Relaxed surfaces of Hf2Te (C2/m)

Miller indices refer to the conventional cell with roughly a = 24.9 Å, b = 3.8 Å, c = 22.8 Å, beta = 111.2°. A slab's termination, or an adsorbate's site, needn't be the most stable one. Unless it was free, the lattice is the bulk crystal's, which may come from another functional.

A (314) slab (96 Hf and 48 Te atoms), relaxed in r2SCAN with the first 58 atoms held:
144
Lattice="13.6121 0 0 0.9436 27.3165 0 0 0 27.0659" pbc="T T F"
Hf 10.148 11.805 11.293
Te 4.384 7.263 11.546
Te 11.992 9.553 11.515
Hf 2.835 12.86 11.484
Hf 8.846 27.247 11.488
Hf 12.774 20.019 11.589
Hf 6.333 5.047 11.8
Hf 1.104 17.795 11.846
Hf 11.208 25.142 11.898
Hf 4.75 10.187 12.085
Hf 8.707 2.944 12.215
Hf 13.164 22.913 12.167
Hf 3.509 15.669 12.297
Hf 10.663 0.715 12.485
Hf 7.155 8.062 12.536
Hf 1.926 20.81 12.582
Hf 9.097 5.838 12.793
Te 3.874 18.593 12.837
Hf 5.424 12.997 12.898
Te 9.879 16.303 12.867
Hf 13.968 25.926 12.894
Hf 11.723 14.051 13.089
Hf 11.467 3.724 13.214
Hf 7.606 10.937 13.165
Te 0.508 12.38 13.171
Te 8.404 21.411 13.242
Te 2.336 23.713 13.164
Te 13.447 1.504 13.491
Hf 9.919 8.852 13.529
Hf 10.371 19.159 13.537
Te 6.843 26.508 13.575
Te 11.887 6.6 13.824
Te 4.342 4.298 13.902
Te 6.17 15.631 13.895
Hf 12.685 17.074 13.901
Hf 8.823 24.288 13.851
Hf 8.568 13.96 13.977
Hf 6.322 2.085 14.172
Te 2.804 9.418 14.229
Te 10.412 11.708 14.199
Hf 1.255 15.014 14.168
Hf 11.194 22.173 14.273
Hf 4.752 7.201 14.484
Hf 13.136 19.949 14.53
Hf 9.628 27.296 14.581
Hf 3.169 12.342 14.769
Hf 7.126 5.098 14.899
Hf 11.584 25.068 14.851
Hf 1.929 17.824 14.981
Hf 9.082 2.869 15.168
Hf 5.574 10.216 15.219
Hf 13.958 22.965 15.265
Hf 7.516 7.992 15.477
Te 2.294 20.748 15.52
Hf 11.444 0.764 15.577
Hf 3.843 15.152 15.582
Te 8.298 18.458 15.551
Hf 10.142 16.206 15.773
Te 13.307 12.057 7.392
Te 11.867 17.224 7.617
Te 10.272 22.3 7.978
Te 7.735 0.07 8.339
Hf 13.527 14.874 8.346
Te 9.173 11.007 8.46
Te 6.212 5.198 8.645
Hf 2.347 12.86 8.555
Hf 11.969 19.967 8.612
Hf 11.703 10.139 8.819
Hf 4.534 10.77 8.85
Hf 0.789 17.893 8.928
Hf 10.413 25.082 8.933
Hf 2.651 15.659 9.218
Hf 12.835 23.005 9.236
Hf 7.903 2.856 9.251
Hf 10.332 0.788 9.55
Hf 1.081 20.754 9.482
Hf 6.364 8.064 9.565
Hf 5.044 13.54 9.783
Te 5.376 16.516 9.798
Hf 13.136 25.867 9.791
Hf 8.78 5.889 9.862
Hf 3.45 18.664 10.009
Hf 10.641 3.636 10.102
Te 3.834 21.573 10.146
Te 2.097 10.266 10.219
Te 11.38 14.224 10.192
Hf 6.947 10.879 10.264
Hf 1.873 23.753 10.315
Hf 13.276 12.04 10.401
Hf 9.181 8.75 10.513
Te 2.28 26.661 10.491
Hf 12.986 1.534 10.641
Te 9.954 19.26 10.555
Te 13.39 4.443 10.82
Hf 11.934 17.025 10.8
Hf 11.421 6.636 10.925
Te 8.404 24.351 10.895
Te 7.768 13.541 11.143
Hf 10.391 22.14 11.121
Te 5.901 2.143 11.221
Hf 0.61 14.937 11.259
Hf 6.069 13.074 15.806
Te 14.39 25.868 15.844
Hf 9.899 5.871 15.945
Te 12.523 14.47 15.923
Hf 8.869 21.376 16.14
Te 11.887 3.66 16.17
Te 6.901 23.568 16.246
Hf 8.357 10.986 16.266
Hf 7.304 26.477 16.424
Te 10.336 8.751 16.511
Te 4.398 1.35 16.575
Hf 11.109 19.261 16.553
Hf 7.014 15.972 16.664
Hf 4.806 4.258 16.751
Hf 13.344 17.133 16.801
Te 4.582 17.745 16.847
Te 2.844 6.439 16.92
Te 8.911 13.787 16.874
Hf 9.65 24.376 16.964
Hf 3.229 9.347 17.057
Hf 11.51 22.122 17.204
Hf 7.155 2.144 17.275
Te 1.302 11.496 17.268
Hf 1.635 14.471 17.283
Hf 13.926 19.948 17.501
Hf 9.959 27.223 17.516
Hf 5.598 7.257 17.584
Hf 7.455 5.006 17.83
Hf 4.027 12.353 17.848
Hf 12.388 25.155 17.815
Hf 9.877 2.929 18.133
Hf 5.89 10.118 18.138
Hf 2.145 17.241 18.216
Hf 8.587 17.872 18.247
Te 14.079 22.813 18.421
Hf 8.322 8.045 18.454
Hf 4.331 15.152 18.511
Te 11.117 17.004 18.606
Te 11.612 0.625 18.727
Hf 6.763 13.138 18.72
Te 10.019 5.711 19.088
Te 8.424 10.787 19.449
Te 6.983 15.954 19.674

A (111) slab (72 Hf and 36 Te atoms), relaxed in r2SCAN with the first 40 atoms held:
108
Lattice="12.5142 0 0 -5.1845 21.8684 0 0 0 25.8351" pbc="T T F"
Hf 1.489 0.115 11.043
Hf 5.967 2.681 11.15
Hf 7.7 12.325 11.146
Te -0.277 6.503 11.247
Hf 5.715 18.234 11.427
Te 4.541 0.176 11.508
Te 4.65 8.566 11.541
Hf 9.387 2.874 11.642
Hf -1.812 12.417 11.597
Hf -3.792 18.334 11.876
Hf 7.684 8.622 12.005
Hf -0.311 2.213 12.239
Hf 5.704 14.539 12.284
Te -0.758 18.39 12.34
Te 4.535 4.912 12.373
Hf -1.823 8.722 12.454
Te 4.169 20.453 12.635
Hf 3.109 2.406 12.731
Hf 8.706 14.631 12.735
Hf 7.587 4.972 12.838
Hf 5.679 10.849 13.139
Hf 7.182 20.56 13.083
Te -0.78 14.721 13.19
Hf 10.693 4.991 13.322
Te 7.429 1.847 13.54
Te 4.123 16.763 13.486
Hf -2.325 20.659 13.533
Hf 8.681 10.936 13.59
Hf 7.151 16.868 13.937
Te 1.074 4.088 13.987
Hf 5.643 7.144 13.994
Te -0.805 11.041 14.042
Hf 10.324 0.944 14.205
Te 4.098 13.083 14.337
Hf 8.651 7.243 14.444
Hf -2.36 16.955 14.389
Hf 0.916 0.963 14.689
Hf 5.394 3.529 14.796
Hf 7.127 13.173 14.792
Te -0.85 7.35 14.893
Te -0.458 21.478 7.483
Te 9.995 5.773 7.702
Te 5.487 8.052 7.656
Hf 8.068 11.341 7.736
Hf 6.433 1.792 8.046
Hf 6.482 17.388 8.056
Hf 9.966 2.036 8.216
Hf -1.594 11.345 8.269
Hf -3.134 17.467 8.422
Te -0.322 17.618 8.443
Hf 8.158 7.956 8.476
Te 5.058 4.16 8.613
Hf 0.201 1.33 8.738
Hf 6.367 13.512 8.769
Te 4.969 19.687 8.758
Hf -3.235 13.721 9.008
Hf -1.395 8.092 9.093
Hf 3.636 1.555 9.219
Hf 8.077 4.096 9.283
Te -0.334 13.837 9.34
Hf 7.83 19.745 9.425
Hf 6.189 10.088 9.579
Hf 11.289 4.111 9.788
Te 4.75 15.874 9.802
Hf -1.688 19.809 9.8
Te 8.062 0.808 10.02
Te 1.625 3.353 10.249
Hf 9.338 10.125 10.156
Hf 6.16 6.388 10.291
Hf 7.786 15.925 10.322
Te -0.074 10.226 10.538
Hf 10.917 0.055 10.606
Te 4.604 12.255 10.715
Hf -1.678 16.1 10.681
Hf 9.203 6.379 10.784
Te 3.867 9.279 15.034
Hf 5.052 19.032 15.084
Te 3.952 1.067 15.201
Hf 8.817 3.792 15.27
Hf -2.356 13.164 15.319
Hf 6.959 9.426 15.391
Hf -4.35 19.268 15.452
Hf 11.59 3.191 15.803
Hf 5.124 15.462 15.871
Hf 10.201 9.519 16.025
Te -1.282 19.335 15.98
Te 4.121 5.669 16.314
Hf 2.346 3.194 16.356
Hf 8.152 15.434 16.368
Te 3.582 21.217 16.355
Hf 5.138 11.348 16.499
Hf 7.09 5.918 16.588
Hf 6.529 21.297 16.744
Hf 10.138 5.933 16.853
Te -1.465 15.422 16.967
Hf 8.173 11.51 17.126
Hf -3.095 21.601 17.057
Hf 6.545 17.749 17.318
Hf 9.687 1.811 17.377
Te 6.923 3.016 17.398
Hf 5.485 8.333 17.38
Te 3.744 17.4 17.432
Hf -2.993 17.744 17.604
Hf 8.368 8.265 17.83
Te -1.663 11.588 17.927
Te 6.317 13.642 17.871
Te 0.349 4.74 18.032
Hf 0.224 1.819 18.058

A (114) slab (96 Hf and 48 Te atoms), relaxed in r2SCAN with the first 56 atoms held:
144
Lattice="12.5142 0 0 5.6106 26.7507 0 0 0 28.0707" pbc="T T F"
Hf 16.474 21.657 11.733
Hf 14.477 11.521 11.833
Te 10.518 16.917 11.783
Te 14.893 24.186 11.913
Hf 8.972 19.436 11.978
Hf 6.962 21.921 12.109
Te 12.442 13.57 12.291
Hf 5.408 24.455 12.291
Hf 10.315 0.189 12.425
Te 9.991 22.202 12.478
Te 8.734 2.71 12.612
Hf 8.41 24.723 12.665
Hf 0.803 0.457 12.799
Te 6.283 11.342 12.799
Hf 11.763 2.99 12.981
Hf 9.753 5.476 13.112
Te 3.832 0.726 13.177
Te 8.207 7.995 13.307
Hf 4.248 13.391 13.257
Hf 2.251 3.255 13.357
Hf 12.76 5.75 13.481
Te 15.33 15.926 13.461
Hf 7.668 13.768 13.628
Hf 11.221 8.276 13.672
Hf 9.178 10.79 13.775
Te 3.28 5.991 13.882
Hf 5.868 16.171 13.862
Hf 14.228 8.55 14.042
Hf 3.924 18.627 14.028
Hf 12.284 11.005 14.209
Te 14.872 21.186 14.189
Hf 8.974 16.387 14.295
Hf 10.484 13.409 14.442
Hf 6.931 18.901 14.398
Te 2.822 11.251 14.609
Hf 5.392 21.426 14.589
Hf 15.901 23.922 14.713
Hf 13.904 13.786 14.813
Te 9.945 19.182 14.764
Te 14.32 26.451 14.894
Hf 8.399 21.701 14.959
Hf 6.389 24.186 15.09
Te 11.869 15.834 15.272
Hf 17.349 26.719 15.272
Hf 9.742 2.454 15.406
Te 9.418 24.467 15.459
Hf 2.226 0.237 15.646
Te 8.161 4.975 15.593
Hf 12.744 2.722 15.779
Te 5.71 13.607 15.78
Hf 11.19 5.255 15.962
Hf 9.18 7.74 16.093
Te 3.259 2.991 16.158
Hf 3.675 15.655 16.238
Hf 1.678 5.519 16.338
Te 7.634 10.259 16.288
Te 4.096 11.616 7.41
Te 3.661 16.871 7.914
Hf 6.994 11.92 8.043
Hf 4.988 14.279 8.243
Hf 9.013 9.625 8.257
Te 10.849 15.105 8.255
Hf 7.93 14.622 8.433
Hf 10.026 12.331 8.528
Te 12.871 11.959 8.626
Hf 6.488 17.057 8.7
Te 15.654 22.041 8.655
Hf 11.794 9.272 8.816
Hf 4.477 19.459 8.927
Hf 2.257 10.008 9.226
Hf 9.421 17.349 9.161
Hf 7.426 19.752 9.179
Te 10.381 20.069 9.157
Hf 6.002 22.26 9.338
Te 9.497 0.51 9.375
Te 6.541 9.221 9.461
Hf 16.5 24.694 9.571
Hf 8.918 22.497 9.809
Hf 6.927 24.971 9.816
Te 9.877 25.256 9.9
Hf 12.382 0.724 10.011
Te 8.974 5.73 10.088
Hf 10.358 3.171 10.258
Hf 4.728 11.315 10.344
Hf 2.786 0.958 10.501
Hf 0.787 3.44 10.504
Te 3.297 13.83 10.541
Te 3.735 3.724 10.583
Hf 11.851 5.985 10.651
Hf 8.233 11.477 10.706
Hf 9.849 8.472 10.874
Hf 6.381 13.958 10.916
Hf 4.442 16.443 11.031
Hf 2.253 6.174 11.147
Te 15.364 18.954 11.245
Hf 12.91 8.675 11.316
Hf 11.118 11.156 11.302
Hf 9.554 14.168 11.27
Hf 7.475 16.669 11.468
Te 3.441 8.892 11.629
Hf 5.937 19.182 11.668
Hf 12.206 7.998 16.412
Te 14.612 18.269 16.352
Hf 10.666 10.516 16.603
Hf 7.127 16 16.573
Te 2.759 8.247 16.84
Hf 8.571 13.006 16.75
Hf 5.27 18.413 16.82
Hf 15.925 20.903 16.927
Hf 13.697 10.787 17.059
Hf 11.756 13.229 17.164
Hf 8.479 18.549 17.205
Hf 9.906 15.654 17.305
Hf 6.332 21.15 17.385
Te 14.449 23.405 17.469
Te 14.815 13.446 17.562
Hf 17.38 23.697 17.565
Hf 15.374 26.194 17.571
Hf 13.29 15.947 17.771
Hf 7.805 23.992 17.814
Te 9.171 21.409 17.969
Hf 5.772 26.44 18.055
Te 8.286 1.921 18.162
Hf 11.224 2.214 18.254
Hf 9.226 4.703 18.264
Hf 1.649 2.497 18.502
Te 11.163 17.947 18.639
Hf 12.138 4.945 18.738
Te 8.647 26.666 18.694
Te 7.766 7.163 18.896
Hf 10.702 7.475 18.901
Hf 8.687 9.929 18.925
Te 5.336 16.061 18.913
Hf 15.538 17.505 18.872
Hf 13.634 7.766 19.162
Te 2.486 5.171 19.396
Hf 11.61 10.213 19.375
Hf 8.073 15.039 19.359
Te 7.165 12.325 19.534
Hf 10.123 12.647 19.641
Hf 13.085 13.014 19.853
Hf 11.084 15.286 19.969
Te 14.43 10.389 20.154
Te 13.948 15.802 20.656

A (112) slab (72 Hf and 36 Te atoms), relaxed in r2SCAN with the first 42 atoms held:
108
Lattice="12.5142 0 0 -5.7575 23.0071 0 0 0 25.4835" pbc="T T F"
Hf -1.239 12.524 10.837
Te 8.575 0.981 10.966
Hf 9.797 6.452 11.003
Hf -4.759 20.8 11.015
Te 2.22 3.264 11.052
Hf 6.277 14.728 11.18
Te 0.296 6.629 11.429
Te 5.223 8.713 11.393
Hf -1.752 20.969 11.443
Hf -3.235 14.89 11.611
Hf 11.47 0.195 11.765
Hf 8.257 8.842 11.842
Hf 6.54 2.841 11.939
Te -0.206 15.051 12.045
Te 4.696 17.114 12.014
Hf 2.062 0.29 12.24
Hf -1.25 9.011 12.27
Hf 9.96 3.109 12.395
Hf 7.724 17.289 12.443
Hf 6.252 11.22 12.608
Te 5.114 0.423 12.69
Te 5.108 5.237 12.793
Hf -1.787 17.447 12.875
Hf 9.254 11.378 13.041
Hf 0.262 2.551 13.088
Hf 8.16 5.37 13.243
Hf 5.715 19.656 13.214
Te 4.671 13.616 13.438
Hf 3.682 2.819 13.544
Te -0.231 11.553 13.47
Hf -3.792 19.825 13.642
Hf -1.248 5.466 13.718
Hf 7.7 13.777 13.873
Hf 6.216 7.698 14.041
Te -0.758 19.954 14.091
Te 4.169 22.038 14.054
Hf -1.812 13.939 14.303
Te 8.002 2.396 14.431
Te 1.647 4.679 14.518
Hf 9.224 7.867 14.469
Hf -5.332 22.215 14.48
Hf 5.704 16.143 14.646
Te 9.444 0.013 7.062
Te 6.034 7.506 7.706
Hf -4.505 19.421 7.806
Te 10.615 5.163 8.068
Hf 6.871 13.594 8.213
Te 0.13 13.932 8.207
Te 5.493 16.101 8.182
Hf -1.674 19.516 8.276
Hf -2.653 13.57 8.378
Hf 8.746 7.502 8.497
Hf 6.15 21.796 8.472
Hf 7.349 1.347 8.584
Hf -3.321 21.911 8.676
Te -0.301 22.144 8.848
Hf 10.572 1.799 8.996
Hf 8.329 16.038 9.032
Hf -0.868 7.714 9.067
Te 5.729 3.656 9.163
Hf 6.826 9.8 9.251
Hf -1.219 16.053 9.53
Hf 9.772 10.088 9.574
Hf 0.824 1.117 9.66
Hf 8.621 3.939 9.85
Te 0.218 10.234 9.797
Hf 6.244 18.363 9.827
Te 5.123 12.155 9.991
Hf 4.188 1.349 10.133
Hf -3.243 18.438 10.3
Hf -0.594 4.038 10.433
Hf 6.731 6.299 10.489
Hf 8.233 12.391 10.5
Te -0.122 18.58 10.639
Te 4.65 20.658 10.626
Te 4.586 10.088 14.845
Te -0.186 8.009 14.858
Hf -3.768 16.277 14.983
Hf -2.267 22.368 14.995
Hf 10.816 1.622 15.05
Hf 7.708 10.229 15.184
Hf 6.034 4.311 15.351
Te -0.659 16.512 15.493
Hf 1.601 1.721 15.634
Hf -1.78 10.304 15.656
Te 4.246 18.433 15.687
Hf 9.398 4.544 15.824
Hf 7.207 18.579 15.91
Hf 5.684 12.614 15.953
Hf -2.361 18.867 16.232
Te 4.493 2.004 16.32
Hf 5.332 20.953 16.416
Hf -0.35 3.862 16.488
Hf 8.65 12.629 16.451
Te 4.765 6.523 16.636
Hf 7.785 6.757 16.807
Hf 2.873 4.313 16.899
Hf -1.686 6.871 17.011
Hf -4.281 21.166 16.987
Hf 7.118 15.098 17.106
Hf 6.138 9.151 17.207
Te -1.028 12.566 17.302
Te 4.335 14.735 17.276
Hf -2.406 15.073 17.27
Te 12.122 0.497 17.415
Hf 8.969 9.247 17.678
Te -1.57 21.161 17.778
Te 0.778 5.647 18.421

A (201) slab (48 Hf and 24 Te atoms), relaxed in r2SCAN:
72
Lattice="3.7871 0 0 1.8935 29.469 0 0 0 32.5243" pbc="T T F"
Te 1.894 5.029 7.595
Hf 3.787 7.363 7.633
Hf 1.894 9.774 7.727
Te 3.787 12.04 7.837
Hf 3.787 20.349 8.636
Te 1.894 18.114 8.768
Hf 1.894 22.65 8.854
Te 3.787 24.921 8.997
Hf 3.787 5.476 9.784
Hf 1.894 7.794 9.896
Hf 1.894 12.623 10.126
Hf 3.787 10.032 10.179
Te 3.787 14.911 10.314
Hf 1.894 20.443 10.938
Hf 3.787 17.744 10.978
Hf 3.787 22.724 11.226
Hf 1.894 25.36 11.255
Te 3.787 27.627 11.63
Te 1.894 5.571 12.052
Hf 3.787 7.888 12.45
Hf 1.894 10.527 12.387
Hf 1.894 15.501 12.462
Hf 3.787 12.835 12.61
Te 1.894 18.323 13.155
Hf 3.787 20.607 13.442
Hf 1.894 23.204 13.454
Hf 3.787 25.493 13.824
Hf 1.894 28.075 13.887
Te 1.894 0.888 14.233
Te 1.894 8.442 14.632
Te 3.787 15.261 14.677
Hf 3.787 10.729 15
Hf 1.894 13.06 14.951
Te 1.894 21.118 15.708
Hf 3.787 23.388 16.031
Hf 1.894 25.971 16.078
Hf 3.787 28.242 16.446
Hf 3.787 1.356 16.493
Te 1.894 3.626 16.816
Hf 3.787 14.015 17.524
Hf 1.894 11.684 17.573
Te 3.787 9.483 17.848
Te 1.894 16.302 17.893
Te 1.894 23.856 18.292
Hf 3.787 26.138 18.638
Hf 1.894 28.72 18.701
Hf 1.894 1.54 19.07
Hf 3.787 4.137 19.083
Te 1.894 6.421 19.369
Hf 3.787 11.909 19.915
Hf 1.894 9.243 20.062
Hf 1.894 14.217 20.137
Hf 3.787 16.856 20.074
Te 1.894 19.173 20.473
Te 1.894 26.586 20.894
Hf 3.787 2.02 21.298
Hf 3.787 28.853 21.269
Hf 3.787 7 21.546
Hf 1.894 4.301 21.586
Te 3.787 9.833 22.211
Hf 3.787 14.712 22.346
Hf 1.894 12.121 22.399
Hf 1.894 16.95 22.629
Hf 3.787 19.269 22.74
Te 1.894 29.292 23.527
Hf 1.894 2.094 23.67
Te 1.894 6.63 23.756
Hf 3.787 4.395 23.888
Te 3.787 12.704 24.687
Hf 1.894 14.971 24.797
Hf 3.787 17.381 24.891
Te 1.894 19.715 24.929

A (313) slab (96 Hf and 48 Te atoms), relaxed in r2SCAN with the first 62 atoms held:
144
Lattice="13.6121 0 0 2.524 25.3045 0 0 0 28.4926" pbc="T T F"
Hf 10.767 5.349 12.106
Hf 8.585 7.425 12.06
Te 10.027 23.973 12.135
Hf 13.08 3.237 12.248
Hf 12.007 21.745 12.169
Te 1.435 0.966 12.302
Te 3.669 6.783 12.265
Hf 1.271 8.453 12.361
Te 13.04 10.716 12.379
Hf 2.713 17.363 12.384
Hf 14.369 19.608 12.353
Te 7.035 12.997 12.592
Hf 5.087 15.228 12.574
Hf 7.913 1.494 13.022
Te 5.965 3.725 13.004
Te 13.573 6.005 13.216
Hf 11.729 8.268 13.234
Hf 14.767 22.419 13.243
Hf 12.811 24.663 13.211
Te 9.331 9.938 13.331
Hf 13.532 13.485 13.348
Te 11.565 15.755 13.294
Hf 3.517 20.282 13.427
Hf 4.416 9.297 13.536
Hf 2.234 11.373 13.489
Te 5.497 18.053 13.461
Hf 6.33 6.575 13.85
Hf 10.677 2.175 14.093
Hf 8.735 4.414 14.073
Hf 11.984 18.551 14.205
Te 10.004 20.788 14.165
Hf 13.048 0.029 14.288
Te 3.94 23.096 14.327
Hf 2.685 14.165 14.42
Hf 14.355 16.404 14.4
Hf 5.09 12.004 14.642
Te 5.923 0.527 15.032
Hf 9.186 7.207 15.003
Hf 7.004 9.283 14.957
Hf 11.5 5.095 15.145
Hf 10.427 23.603 15.066
Te 13.467 2.824 15.199
Te 2.089 8.641 15.162
Hf 12.789 21.466 15.25
Hf 13.303 10.311 15.258
Te 11.459 12.574 15.276
Hf 14.745 19.221 15.281
Te 5.455 14.855 15.489
Hf 3.507 17.086 15.471
Hf 6.333 3.352 15.919
Te 4.384 5.583 15.901
Hf 8.707 1.217 16.108
Te 11.992 7.863 16.113
Hf 10.148 10.126 16.131
Hf 13.187 24.276 16.14
Te 7.751 11.796 16.227
Hf 11.952 15.343 16.245
Te 9.984 17.613 16.191
Hf 15.549 22.14 16.324
Hf 2.835 11.155 16.433
Hf 14.265 13.231 16.386
Te 3.917 19.911 16.357
Te 1.302 12.392 7.204
Hf 2.982 10.043 7.805
Hf 5.166 8.048 8.049
Te 13.386 17.278 8.152
Te 4.735 5.171 8.542
Hf 7.486 5.815 8.452
Hf 5.749 10.751 8.571
Hf 15.038 14.912 8.575
Hf 3.819 12.828 8.68
Te 11.865 22.254 9.04
Hf 8.072 8.593 9.116
Te 8.534 11.471 9.338
Hf 10.149 5.749 9.42
Te 14.413 8.952 9.447
Hf 13.564 19.914 9.416
Hf 4.166 15.583 9.537
Hf 2.347 17.835 9.492
Hf 2.667 6.779 9.624
Te 1.004 4.387 9.758
Hf 6.538 13.463 9.827
Te 7.79 1.913 9.909
Te 10.805 8.413 10.237
Te 6.957 16.302 10.19
Hf 2.687 20.596 10.346
Hf 14.463 22.847 10.343
Hf 12.061 24.904 10.269
Hf 1.453 11.674 10.393
Te 13.068 13.912 10.416
Hf 13.063 6.588 10.51
Hf 3.756 9.51 10.57
Hf 5.009 18.435 10.64
Hf 5.978 7.241 10.673
Hf 7.992 4.642 11.052
Te 5.455 21.294 11.122
Hf 12.281 0.302 11.202
Hf 10.39 2.543 11.163
Hf 13.541 16.721 11.279
Te 11.556 18.94 11.272
Hf 3.512 23.457 11.516
Hf 4.247 12.297 11.559
Hf 2.28 14.543 11.553
Hf 6.703 10.141 11.707
Hf 4.698 8.391 16.712
Hf 7.18 6.264 16.922
Hf 9.13 4.032 16.95
Hf 10.435 20.436 16.982
Hf 11.482 1.877 17.223
Te 15.989 24.95 17.226
Hf 14.652 16.025 17.326
Hf 12.755 18.27 17.285
Te 8.494 22.61 17.376
Hf 3.599 13.809 17.504
Hf 5.421 11.166 17.71
Hf 6.401 0.174 17.857
Hf 7.652 9.05 17.884
Hf 11.699 12.212 18.022
Te 11.925 4.702 18.086
Hf 9.939 6.994 18.105
Hf 13.089 21.044 18.149
Te 14.142 10.754 18.196
Hf 15.497 18.98 18.223
Hf 11.253 23.315 18.154
Te 4.455 2.323 18.287
Te 3.616 16.646 18.554
Hf 4.855 5.179 18.676
Te 10.141 14.358 18.71
Hf 8.475 11.909 18.931
Hf 9.055 0.793 19.005
Hf 7.224 3.063 18.988
Te 2.834 7.254 19.029
Te 10.476 9.785 19.034
Hf 13.979 23.999 19.089
Hf 3.335 10.071 19.246
Te 15.681 21.639 19.447
Te 5.996 13.484 19.518
Hf 7.538 5.87 19.81
Hf 9.942 3.752 19.945
Hf 5.59 7.994 19.875
Te 11.621 1.364 20.329
Hf 6.097 10.735 20.479
Hf 8.298 8.738 20.705
Te 10.054 6.351 21.236

A (313) slab (96 Hf and 48 Te atoms), relaxed in r2SCAN with the first 62 atoms held:
144
Lattice="13.6121 0 0 2.524 25.3045 0 0 0 28.4926" pbc="T T F"
Hf 10.767 5.349 12.106
Hf 8.585 7.425 12.06
Te 10.027 23.973 12.135
Hf 13.08 3.237 12.248
Hf 12.007 21.745 12.169
Te 1.435 0.966 12.302
Te 3.669 6.783 12.265
Hf 1.271 8.453 12.361
Te 13.04 10.716 12.379
Hf 2.713 17.363 12.384
Hf 14.369 19.608 12.353
Te 7.035 12.997 12.592
Hf 5.087 15.228 12.574
Hf 7.913 1.494 13.022
Te 5.965 3.725 13.004
Te 13.573 6.005 13.216
Hf 11.729 8.268 13.234
Hf 14.767 22.419 13.243
Hf 12.811 24.663 13.211
Te 9.331 9.938 13.331
Hf 13.532 13.485 13.348
Te 11.565 15.755 13.294
Hf 3.517 20.282 13.427
Hf 4.416 9.297 13.536
Hf 2.234 11.373 13.489
Te 5.497 18.053 13.461
Hf 6.33 6.575 13.85
Hf 10.677 2.175 14.093
Hf 8.735 4.414 14.073
Hf 11.984 18.551 14.205
Te 10.004 20.788 14.165
Hf 13.048 0.029 14.288
Te 3.94 23.096 14.327
Hf 2.685 14.165 14.42
Hf 14.355 16.404 14.4
Hf 5.09 12.004 14.642
Te 5.923 0.527 15.032
Hf 9.186 7.207 15.003
Hf 7.004 9.283 14.957
Hf 11.5 5.095 15.145
Hf 10.427 23.603 15.066
Te 13.467 2.824 15.199
Te 2.089 8.641 15.162
Hf 12.789 21.466 15.25
Hf 13.303 10.311 15.258
Te 11.459 12.574 15.276
Hf 14.745 19.221 15.281
Te 5.455 14.855 15.489
Hf 3.507 17.086 15.471
Hf 6.333 3.352 15.919
Te 4.384 5.583 15.901
Hf 8.707 1.217 16.108
Te 11.992 7.863 16.113
Hf 10.148 10.126 16.131
Hf 13.187 24.276 16.14
Te 7.751 11.796 16.227
Hf 11.952 15.343 16.245
Te 9.984 17.613 16.191
Hf 15.549 22.14 16.324
Hf 2.835 11.155 16.433
Hf 14.265 13.231 16.386
Te 3.917 19.911 16.357
Te 1.394 12.219 7.259
Hf 7.729 5.671 7.835
Hf 3.151 9.816 7.791
Hf 5.389 7.861 7.897
Te 13.405 17.198 8.171
Hf 9.401 3.204 8.354
Te 1.171 4.742 8.628
Hf 1.486 14.819 8.557
Hf 5.849 10.561 8.683
Hf 3.903 12.709 8.679
Te 11.891 22.237 9.023
Te 5.249 4.98 9.065
Hf 8.15 8.349 9.065
Hf 10.183 5.72 9.25
Hf 12.293 3.666 9.445
Hf 2.949 6.836 9.436
Te 8.579 11.293 9.4
Hf 13.579 19.866 9.405
Te 0.931 8.905 9.489
Hf 4.206 15.514 9.526
Hf 2.372 17.78 9.476
Hf 6.588 13.391 9.809
Te 7.55 1.793 10.043
Te 6.978 16.257 10.202
Hf 12.09 24.894 10.246
Hf 2.699 20.548 10.338
Hf 14.467 22.822 10.344
Hf 13.265 6.413 10.398
Te 10.961 8.244 10.358
Hf 1.479 11.635 10.395
Te 13.097 13.887 10.404
Hf 3.779 9.566 10.638
Hf 5.032 18.398 10.639
Hf 5.985 7.399 10.708
Hf 7.86 4.733 10.919
Te 5.459 21.262 11.116
Hf 12.289 0.336 11.183
Hf 10.302 2.53 11.228
Hf 13.546 16.697 11.273
Te 11.567 18.932 11.268
Hf 2.29 14.545 11.546
Hf 3.501 23.423 11.501
Hf 4.25 12.323 11.577
Hf 6.705 10.165 11.754
Hf 4.732 8.363 16.707
Hf 7.162 6.27 16.946
Hf 9.116 4.046 16.956
Hf 10.438 20.434 16.982
Hf 11.486 1.875 17.223
Te 15.989 24.95 17.224
Hf 14.646 16.025 17.326
Hf 12.756 18.266 17.283
Te 8.488 22.603 17.382
Hf 3.673 13.81 17.463
Hf 7.666 9.051 17.811
Hf 5.433 11.022 17.844
Hf 6.387 0.162 17.852
Hf 11.724 12.234 18.011
Te 11.904 4.706 18.094
Hf 9.945 7.021 18.131
Te 14.147 10.826 18.14
Hf 13.09 21.038 18.148
Hf 11.251 23.31 18.143
Te 4.435 2.311 18.241
Hf 1.892 18.968 18.222
Te 10.045 14.345 18.65
Te 3.601 16.625 18.573
Hf 4.764 5.2 18.675
Hf 8.346 12.034 18.892
Hf 9.04 0.778 19.009
Hf 7.203 3.037 18.965
Te 10.4 9.938 19.073
Hf 13.977 23.99 19.081
Te 2.879 7.212 19.248
Te 15.679 21.63 19.448
Hf 5.568 8.004 19.586
Te 5.83 13.256 19.584
Hf 7.468 5.783 19.846
Hf 9.929 3.705 19.934
Te 11.618 1.344 20.329
Hf 8.343 8.522 20.535
Te 10.047 6.286 21.234
